Relaxed structures from a DFT study of SiHI3 adsorbed on Si-terminated tetragonal WSi2(112)

They can include metastable forms and reference structures, such as a clean host or a free molecule. Learned potentials proposed many of the starting structures, and made any amorphous part.

A slab (HI3Si61W24), relaxed in rev-vdW-DF2 with the first 48 atoms held:
89
Lattice="12.8777 0 0 -3.2607 9.6582 0 0 0 27.5" pbc="T T F"
Si 3.079 3.092 6
Si 9.518 3.092 6
Si -0.154 6.311 6
Si 6.285 6.311 6
Si 3.051 9.531 6
Si 9.49 9.531 6
Si 5.51 2.3 6.67
Si 11.949 2.3 6.67
Si 2.276 5.519 6.67
Si 8.715 5.519 6.67
Si -0.957 8.739 6.67
Si 5.482 8.739 6.67
W 1.479 1.485 7.322
W 7.918 1.485 7.322
W 4.685 4.705 7.322
W 11.124 4.705 7.322
W 1.451 7.924 7.322
W 7.89 7.924 7.322
Si 3.887 0.671 7.973
Si 10.326 0.671 7.973
Si 0.654 3.89 7.973
Si 7.093 3.89 7.973
Si 3.86 7.109 7.973
Si 10.299 7.109 7.973
Si 3.085 3.098 8.643
Si 9.524 3.098 8.643
Si -0.148 6.317 8.643
Si 6.29 6.317 8.643
Si 3.057 9.537 8.643
Si 9.496 9.537 8.643
W 5.493 2.283 9.294
W 11.932 2.283 9.294
W 2.26 5.503 9.294
W 8.699 5.503 9.294
W -0.973 8.722 9.294
W 5.465 8.722 9.294
Si 1.462 1.468 9.946
Si 7.901 1.468 9.946
Si 4.668 4.688 9.946
Si 11.107 4.688 9.946
Si 1.435 7.907 9.946
Si 7.874 7.907 9.946
Si 3.893 0.676 10.616
Si 10.332 0.676 10.616
Si 0.66 3.896 10.616
Si 7.099 3.896 10.616
Si 3.866 7.115 10.616
Si 10.304 7.115 10.616
W 3.076 3.09 11.271
W 9.516 3.089 11.275
W -0.157 6.308 11.268
W 6.281 6.312 11.278
W 3.049 9.53 11.271
W 9.486 9.528 11.273
Si 5.507 2.293 11.882
Si 11.946 2.296 11.873
Si 2.274 5.516 11.882
Si 8.72 5.509 11.858
Si -0.956 8.737 11.877
Si 5.476 8.736 11.884
Si 1.451 1.467 12.767
Si 7.888 1.472 12.769
Si 4.652 4.686 12.762
Si 11.098 4.689 12.76
Si 1.424 7.907 12.769
Si 7.859 7.92 12.75
W 3.919 0.7 13.181
W 10.358 0.697 13.177
W 0.687 3.921 13.176
W 7.123 3.917 13.173
W 3.89 7.139 13.181
W 10.332 7.142 13.174
Si 3.046 3.097 13.887
Si 9.49 3.101 13.897
Si -0.18 6.318 13.876
Si 6.235 6.314 13.894
Si 3.018 9.54 13.887
Si 9.464 9.531 13.893
Si 8.617 5.728 14.334
Si 11.928 2.418 14.371
Si 5.451 2.475 14.393
Si 2.229 5.669 14.399
Si -0.994 8.878 14.388
Si 5.417 8.916 14.396
H -1.647 4.972 15.708
Si 11.103 5.052 17.189
I 8.699 5.396 17.69
I -0.443 6.966 17.959
I 11.869 2.936 18.171

A slab (HI3Si61W24), relaxed in rev-vdW-DF2 with the first 48 atoms held:
89
Lattice="12.8777 0 0 -3.2607 9.6582 0 0 0 27.5" pbc="T T F"
Si 3.079 3.092 6
Si 9.518 3.092 6
Si -0.154 6.311 6
Si 6.285 6.311 6
Si 3.051 9.531 6
Si 9.49 9.531 6
Si 5.51 2.3 6.67
Si 11.949 2.3 6.67
Si 2.276 5.519 6.67
Si 8.715 5.519 6.67
Si -0.957 8.739 6.67
Si 5.482 8.739 6.67
W 1.479 1.485 7.322
W 7.918 1.485 7.322
W 4.685 4.705 7.322
W 11.124 4.705 7.322
W 1.451 7.924 7.322
W 7.89 7.924 7.322
Si 3.887 0.671 7.973
Si 10.326 0.671 7.973
Si 0.654 3.89 7.973
Si 7.093 3.89 7.973
Si 3.86 7.109 7.973
Si 10.299 7.109 7.973
Si 3.085 3.098 8.643
Si 9.524 3.098 8.643
Si -0.148 6.317 8.643
Si 6.29 6.317 8.643
Si 3.057 9.537 8.643
Si 9.496 9.537 8.643
W 5.493 2.283 9.294
W 11.932 2.283 9.294
W 2.26 5.503 9.294
W 8.699 5.503 9.294
W -0.973 8.722 9.294
W 5.465 8.722 9.294
Si 1.462 1.468 9.946
Si 7.901 1.468 9.946
Si 4.668 4.688 9.946
Si 11.107 4.688 9.946
Si 1.435 7.907 9.946
Si 7.874 7.907 9.946
Si 3.893 0.676 10.616
Si 10.332 0.676 10.616
Si 0.66 3.896 10.616
Si 7.099 3.896 10.616
Si 3.866 7.115 10.616
Si 10.304 7.115 10.616
W 3.076 3.091 11.268
W 9.516 3.089 11.27
W -0.154 6.308 11.277
W 6.282 6.309 11.269
W 3.049 9.527 11.268
W 9.487 9.53 11.274
Si 5.506 2.3 11.88
Si 11.943 2.299 11.885
Si 2.273 5.516 11.888
Si 8.707 5.517 11.883
Si -0.964 8.742 11.867
Si 5.477 8.737 11.885
Si 1.465 1.46 12.765
Si 7.904 1.456 12.766
Si 4.671 4.676 12.764
Si 11.107 4.674 12.76
Si 1.446 7.896 12.755
Si 7.873 7.894 12.764
W 3.919 0.707 13.167
W 10.356 0.704 13.181
W 0.685 3.923 13.182
W 7.123 3.923 13.18
W 3.89 7.142 13.18
W 10.325 7.14 13.166
Si 3.091 3.053 13.883
Si 9.527 3.054 13.886
Si -0.156 6.266 13.895
Si 6.295 6.274 13.884
Si 3.058 9.495 13.884
Si 9.5 9.484 13.892
Si -0.73 2.213 14.395
Si 5.691 2.224 14.388
Si 2.467 5.44 14.404
Si 8.917 5.439 14.393
Si -0.749 8.648 14.355
Si 5.67 8.661 14.399
I 2.119 8.862 17.406
I 2.589 2.176 17.467
I -1.787 7.97 17.541
Si -0.066 9.59 18.258
H -0.024 9.603 19.743

A slab (HI3Si61W24), relaxed in rev-vdW-DF2 with the first 48 atoms held:
89
Lattice="12.8777 0 0 -3.2607 9.6582 0 0 0 27.5" pbc="T T F"
Si 3.079 3.092 6
Si 9.518 3.092 6
Si -0.154 6.311 6
Si 6.285 6.311 6
Si 3.051 9.531 6
Si 9.49 9.531 6
Si 5.51 2.3 6.67
Si 11.949 2.3 6.67
Si 2.276 5.519 6.67
Si 8.715 5.519 6.67
Si -0.957 8.739 6.67
Si 5.482 8.739 6.67
W 1.479 1.485 7.322
W 7.918 1.485 7.322
W 4.685 4.705 7.322
W 11.124 4.705 7.322
W 1.451 7.924 7.322
W 7.89 7.924 7.322
Si 3.887 0.671 7.973
Si 10.326 0.671 7.973
Si 0.654 3.89 7.973
Si 7.093 3.89 7.973
Si 3.86 7.109 7.973
Si 10.299 7.109 7.973
Si 3.085 3.098 8.643
Si 9.524 3.098 8.643
Si -0.148 6.317 8.643
Si 6.29 6.317 8.643
Si 3.057 9.537 8.643
Si 9.496 9.537 8.643
W 5.493 2.283 9.294
W 11.932 2.283 9.294
W 2.26 5.503 9.294
W 8.699 5.503 9.294
W -0.973 8.722 9.294
W 5.465 8.722 9.294
Si 1.462 1.468 9.946
Si 7.901 1.468 9.946
Si 4.668 4.688 9.946
Si 11.107 4.688 9.946
Si 1.435 7.907 9.946
Si 7.874 7.907 9.946
Si 3.893 0.676 10.616
Si 10.332 0.676 10.616
Si 0.66 3.896 10.616
Si 7.099 3.896 10.616
Si 3.866 7.115 10.616
Si 10.304 7.115 10.616
W 3.076 3.089 11.272
W 9.518 3.088 11.28
W -0.157 6.306 11.272
W 6.282 6.309 11.277
W 3.048 9.528 11.274
W 9.486 9.527 11.27
Si 5.501 2.299 11.882
Si 11.946 2.296 11.883
Si 2.27 5.518 11.882
Si 8.704 5.524 11.859
Si -0.959 8.739 11.879
Si 5.476 8.737 11.871
Si 11.123 4.672 12.743
Si 7.878 7.894 12.749
Si 1.467 1.455 12.761
Si 7.9 1.453 12.752
Si 4.67 4.674 12.764
Si 1.436 7.89 12.765
W 3.916 0.703 13.182
W 10.358 0.702 13.18
W 0.683 3.922 13.181
W 7.121 3.92 13.176
W 3.888 7.142 13.177
W 10.332 7.144 13.174
Si 9.52 3.025 13.899
Si 3.088 3.051 13.89
Si -0.146 6.268 13.892
Si 6.294 6.265 13.899
Si 3.056 9.489 13.892
Si 9.502 9.488 13.88
Si 8.977 5.383 14.331
Si -0.712 2.2 14.393
Si 5.72 2.213 14.388
Si 2.48 5.435 14.391
Si -0.757 8.65 14.385
Si 5.669 8.658 14.362
H 8.184 7.981 15.697
Si 8.226 7.856 17.179
I 8.708 5.478 17.69
I -2.861 9.316 18.004
I 6.029 8.476 18.092

A slab (HI3Si61W24), relaxed in rev-vdW-DF2 with the first 48 atoms held:
89
Lattice="12.8777 0 0 -3.2607 9.6582 0 0 0 27.5" pbc="T T F"
Si 3.079 3.092 6
Si 9.518 3.092 6
Si -0.154 6.311 6
Si 6.285 6.311 6
Si 3.051 9.531 6
Si 9.49 9.531 6
Si 5.51 2.3 6.67
Si 11.949 2.3 6.67
Si 2.276 5.519 6.67
Si 8.715 5.519 6.67
Si -0.957 8.739 6.67
Si 5.482 8.739 6.67
W 1.479 1.485 7.322
W 7.918 1.485 7.322
W 4.685 4.705 7.322
W 11.124 4.705 7.322
W 1.451 7.924 7.322
W 7.89 7.924 7.322
Si 3.887 0.671 7.973
Si 10.326 0.671 7.973
Si 0.654 3.89 7.973
Si 7.093 3.89 7.973
Si 3.86 7.109 7.973
Si 10.299 7.109 7.973
Si 3.085 3.098 8.643
Si 9.524 3.098 8.643
Si -0.148 6.317 8.643
Si 6.29 6.317 8.643
Si 3.057 9.537 8.643
Si 9.496 9.537 8.643
W 5.493 2.283 9.294
W 11.932 2.283 9.294
W 2.26 5.503 9.294
W 8.699 5.503 9.294
W -0.973 8.722 9.294
W 5.465 8.722 9.294
Si 1.462 1.468 9.946
Si 7.901 1.468 9.946
Si 4.668 4.688 9.946
Si 11.107 4.688 9.946
Si 1.435 7.907 9.946
Si 7.874 7.907 9.946
Si 3.893 0.676 10.616
Si 10.332 0.676 10.616
Si 0.66 3.896 10.616
Si 7.099 3.896 10.616
Si 3.866 7.115 10.616
Si 10.304 7.115 10.616
W 3.076 3.09 11.269
W 9.518 3.089 11.277
W -0.156 6.308 11.268
W 6.282 6.311 11.274
W 3.049 9.528 11.27
W 9.487 9.529 11.268
Si 5.502 2.298 11.882
Si 11.945 2.296 11.888
Si 2.272 5.518 11.885
Si 8.708 5.523 11.866
Si -0.96 8.739 11.88
Si 5.477 8.738 11.885
Si 1.465 1.457 12.764
Si 7.902 1.454 12.759
Si 4.668 4.674 12.764
Si 11.119 4.676 12.755
Si 1.438 7.894 12.765
Si 7.877 7.898 12.765
W 3.917 0.703 13.18
W 10.357 0.704 13.182
W 0.684 3.923 13.18
W 7.119 3.921 13.166
W 3.889 7.143 13.181
W 10.331 7.146 13.167
Si 9.517 3.046 13.896
Si 3.089 3.054 13.885
Si -0.148 6.276 13.884
Si 6.294 6.264 13.892
Si 3.06 9.492 13.886
Si 9.502 9.491 13.883
Si -0.739 2.22 14.404
Si 5.713 2.219 14.392
Si 2.466 5.441 14.398
Si 8.925 5.427 14.354
Si -0.774 8.662 14.388
Si 5.683 8.651 14.395
I -1.074 5.634 17.395
I 7.894 4.76 17.531
I 9.025 8.619 17.469
Si 9.623 6.371 18.253
H 9.668 6.38 19.738

A slab (HI3Si61W24), relaxed in rev-vdW-DF2 with the first 48 atoms held:
89
Lattice="12.8777 0 0 -3.2607 9.6582 0 0 0 27.5" pbc="T T F"
Si 3.079 3.092 6
Si 9.518 3.092 6
Si -0.154 6.311 6
Si 6.285 6.311 6
Si 3.051 9.531 6
Si 9.49 9.531 6
Si 5.51 2.3 6.67
Si 11.949 2.3 6.67
Si 2.276 5.519 6.67
Si 8.715 5.519 6.67
Si -0.957 8.739 6.67
Si 5.482 8.739 6.67
W 1.479 1.485 7.322
W 7.918 1.485 7.322
W 4.685 4.705 7.322
W 11.124 4.705 7.322
W 1.451 7.924 7.322
W 7.89 7.924 7.322
Si 3.887 0.671 7.973
Si 10.326 0.671 7.973
Si 0.654 3.89 7.973
Si 7.093 3.89 7.973
Si 3.86 7.109 7.973
Si 10.299 7.109 7.973
Si 3.085 3.098 8.643
Si 9.524 3.098 8.643
Si -0.148 6.317 8.643
Si 6.29 6.317 8.643
Si 3.057 9.537 8.643
Si 9.496 9.537 8.643
W 5.493 2.283 9.294
W 11.932 2.283 9.294
W 2.26 5.503 9.294
W 8.699 5.503 9.294
W -0.973 8.722 9.294
W 5.465 8.722 9.294
Si 1.462 1.468 9.946
Si 7.901 1.468 9.946
Si 4.668 4.688 9.946
Si 11.107 4.688 9.946
Si 1.435 7.907 9.946
Si 7.874 7.907 9.946
Si 3.893 0.676 10.616
Si 10.332 0.676 10.616
Si 0.66 3.896 10.616
Si 7.099 3.896 10.616
Si 3.866 7.115 10.616
Si 10.304 7.115 10.616
W 3.077 3.087 11.273
W 9.515 3.09 11.276
W -0.158 6.308 11.269
W 6.282 6.309 11.273
W 3.049 9.528 11.272
W 9.49 9.527 11.279
Si 5.504 2.298 11.883
Si 11.937 2.305 11.858
Si 2.274 5.52 11.876
Si 8.71 5.517 11.876
Si -0.959 8.734 11.884
Si 5.473 8.738 11.882
Si 1.478 1.452 12.741
Si 7.903 1.455 12.764
Si 4.67 4.671 12.764
Si 11.11 4.675 12.752
Si 1.439 7.894 12.762
Si 7.873 7.891 12.753
W 3.917 0.703 13.181
W 10.354 0.701 13.175
W 0.687 3.924 13.173
W 7.122 3.923 13.178
W 3.889 7.142 13.182
W 10.33 7.141 13.18
Si 3.087 3.047 13.893
Si 9.528 3.046 13.898
Si -0.142 6.269 13.879
Si 6.29 6.269 13.891
Si 3.061 9.49 13.89
Si 9.492 9.466 13.898
Si -0.671 2.166 14.33
Si 5.712 2.216 14.392
Si 2.479 5.428 14.38
Si 8.903 5.439 14.373
Si -0.744 8.642 14.394
Si 5.693 8.651 14.387
H -1.444 4.782 15.725
Si -1.314 4.631 17.2
I 11.86 2.206 17.643
I 0.666 5.892 17.92
I 9.51 5.435 18.275

A slab (HI3Si61W24), relaxed in rev-vdW-DF2 with the first 48 atoms held:
89
Lattice="12.8777 0 0 -3.2607 9.6582 0 0 0 27.5" pbc="T T F"
Si 3.079 3.092 6
Si 9.518 3.092 6
Si -0.154 6.311 6
Si 6.285 6.311 6
Si 3.051 9.531 6
Si 9.49 9.531 6
Si 5.51 2.3 6.67
Si 11.949 2.3 6.67
Si 2.276 5.519 6.67
Si 8.715 5.519 6.67
Si -0.957 8.739 6.67
Si 5.482 8.739 6.67
W 1.479 1.485 7.322
W 7.918 1.485 7.322
W 4.685 4.705 7.322
W 11.124 4.705 7.322
W 1.451 7.924 7.322
W 7.89 7.924 7.322
Si 3.887 0.671 7.973
Si 10.326 0.671 7.973
Si 0.654 3.89 7.973
Si 7.093 3.89 7.973
Si 3.86 7.109 7.973
Si 10.299 7.109 7.973
Si 3.085 3.098 8.643
Si 9.524 3.098 8.643
Si -0.148 6.317 8.643
Si 6.29 6.317 8.643
Si 3.057 9.537 8.643
Si 9.496 9.537 8.643
W 5.493 2.283 9.294
W 11.932 2.283 9.294
W 2.26 5.503 9.294
W 8.699 5.503 9.294
W -0.973 8.722 9.294
W 5.465 8.722 9.294
Si 1.462 1.468 9.946
Si 7.901 1.468 9.946
Si 4.668 4.688 9.946
Si 11.107 4.688 9.946
Si 1.435 7.907 9.946
Si 7.874 7.907 9.946
Si 3.893 0.676 10.616
Si 10.332 0.676 10.616
Si 0.66 3.896 10.616
Si 7.099 3.896 10.616
Si 3.866 7.115 10.616
Si 10.304 7.115 10.616
W 3.074 3.094 11.27
W 9.511 3.093 11.267
W -0.149 6.308 11.273
W 6.281 6.311 11.274
W 3.051 9.528 11.275
W 9.489 9.536 11.266
Si 5.508 2.296 11.873
Si 11.947 2.299 11.871
Si 2.274 5.506 11.873
Si 8.718 5.507 11.852
Si -0.959 8.737 11.859
Si 5.478 8.735 11.858
Si 7.859 7.917 12.749
Si 1.45 1.469 12.757
Si 7.892 1.473 12.773
Si 4.649 4.685 12.766
Si 11.089 4.686 12.772
Si 1.419 7.913 12.757
W 10.319 7.133 13.142
W 3.908 0.694 13.18
W 10.347 0.696 13.161
W 0.677 3.914 13.193
W 7.123 3.915 13.185
W 3.889 7.134 13.182
Si 3.033 3.088 13.888
Si 9.48 3.101 13.885
Si -0.224 6.318 13.893
Si 6.24 6.313 13.883
Si 3.012 9.522 13.886
Si 9.423 9.492 13.91
Si 11.904 2.391 14.356
Si 5.447 2.452 14.356
Si 2.187 5.724 14.359
Si 8.626 5.742 14.388
Si -1.058 8.902 14.41
Si 5.418 8.91 14.438
H 8.75 8.692 15.87
I 5.575 8.832 17.009
I 8.644 5.815 17.092
I -1.316 8.832 17.073
Si 8.772 8.496 17.42
